Relaxed structures: Pd3Pb with Pt on 2 of 15 Pd sites and Bi on 1 of 5 Pb sites

The cell and atoms relaxed within their starting symmetry. The learned potential PET-MAD chose the sites of any additives.

The crystal (BiPb4Pd13Pt2), relaxed in r2SCAN:
20
Lattice="5.7765 -0.0052 -0.0044 -0.0063 7.0623 0.0062 -2.8925 -2.3443 8.317" pbc="T T T"
Pd 2.884 7.056 0.008
Pd 1.456 4.701 0.833
Pd 4.344 4.704 0.83
Pd -0.005 2.356 1.678
Pb 2.885 2.359 1.662
Pt 1.457 -0.003 2.492
Pd 4.33 0.007 2.501
Pb -0.008 4.712 3.324
Pd 2.88 4.713 3.332
Pd 1.432 2.351 4.157
Pt 4.312 2.362 4.163
Pd -0.005 0.008 4.977
Pb 2.884 -0.008 5.007
Pd -1.458 4.709 5.823
Pd 1.412 4.707 5.822
Pd 2.883 2.353 6.646
Pb -0.003 2.36 6.652
Pd -1.444 0.011 7.487
Pd 1.431 0.011 7.484
Bi -2.891 -2.341 8.312
